Relaxed crystal structures

Mg3Ni4P4 (Immm), relaxed in r2SCAN:
{"group": "Immm", "cell": {"a": 3.756, "b": 6.306, "c": 12.215}, "sites": [["Mg", "2a", 0, 0, 0], ["Mg", "4j", 0.5, 0, 0.3759], ["Ni", "8l", 0, 0.301, 0.3252], ["P", "4h", 0, 0.1908, 0.5], ["P", "4i", 0, 0, 0.2227]]}

HeNi4P12 (Im-3), relaxed in r2SCAN:
{"group": "Im-3", "cell": {"a": 7.805}, "sites": [["He", "2a", 0, 0, 0], ["Ni", "8c", 0.25, 0.25, 0.25], ["P", "24g", 0, 0.3562, 0.1426]]}

NiIrP6 (C2/m), relaxed in r2SCAN:
{"group": "I2/m", "cell": {"a": 7.934, "b": 7.933, "c": 7.944, "beta": 89.83}, "sites": [["Ni", "4e", 0.25, 0.25, 0.25], ["Ir", "4f", 0.25, 0.25, 0.75], ["P", "8j", 0.0045, 0.355, 0.1403], ["P", "8j", 0.3552, 0.1398, 0.0036], ["P", "4i", 0.1447, 0, 0.3534], ["P", "4i", 0.8633, 0, 0.3571]]}

NiRuP6 (C2/m), relaxed in r2SCAN:
{"group": "I2/m", "cell": {"a": 7.902, "b": 7.934, "c": 7.908, "beta": 89.25}, "sites": [["Ni", "4e", 0.25, 0.25, 0.25], ["Ru", "4f", 0.25, 0.25, 0.75], ["P", "8j", 0.0032, 0.3531, 0.1419], ["P", "8j", 0.3527, 0.1419, 0.0017], ["P", "4i", 0.1438, 0, 0.353], ["P", "4i", 0.8605, 0, 0.354]]}

NiPtP6 (C2/m), relaxed in r2SCAN:
{"group": "I2/m", "cell": {"a": 7.994, "b": 7.984, "c": 7.981, "beta": 89.81}, "sites": [["Ni", "4e", 0.25, 0.25, 0.25], ["Pt", "4f", 0.25, 0.25, 0.75], ["P", "8j", 0.0082, 0.3589, 0.1383], ["P", "8j", 0.3591, 0.1386, 0.0077], ["P", "4i", 0.1424, 0, 0.3547], ["P", "4i", 0.8664, 0, 0.3637]]}

NiRhP6 (C2/m), relaxed in r2SCAN:
{"group": "I2/m", "cell": {"a": 7.924, "b": 7.921, "c": 7.929, "beta": 89.75}, "sites": [["Ni", "4e", 0.25, 0.25, 0.25], ["Rh", "4f", 0.25, 0.25, 0.75], ["P", "8j", 0.0046, 0.3554, 0.1407], ["P", "8j", 0.3556, 0.1403, 0.0033], ["P", "4i", 0.1444, 0, 0.3537], ["P", "4i", 0.8628, 0, 0.3578]]}

Ni2Si3P3 (R-3), relaxed in r2SCAN:
{"group": "R-3", "cell": {"a": 11.102, "c": 6.826}, "sites": [["Ni", "3b", 0, 0, 0.5], ["Ni", "9d", 0.5, 0, 0.5], ["Si", "18f", 0.1642, 0.977, 0.341], ["P", "18f", 0.066, 0.7856, 0.1302]]}

NiIrP6 (Pn-3), relaxed in r2SCAN:
{"group": "Pn-3", "origin": 1, "cell": {"a": 7.939}, "sites": [["Ni", "4b", 0.25, 0.25, 0.25], ["Ir", "4c", 0.75, 0.75, 0.75], ["P", "24h", 0.0042, 0.3552, 0.14]]}

NiIrP6 (Pmmn), relaxed in r2SCAN:
{"group": "Pmmn", "origin": 2, "cell": {"a": 7.941, "b": 7.955, "c": 7.915}, "sites": [["Ni", "4c", 0, 0, 0], ["Ir", "4d", 0, 0, 0.5], ["P", "4e", 0.25, 0.6049, 0.8972], ["P", "4e", 0.25, 0.6059, 0.6151], ["P", "4f", 0.3902, 0.25, 0.1034], ["P", "4f", 0.3888, 0.25, 0.393], ["P", "8g", 0.605, 0.3905, 0.7561]]}
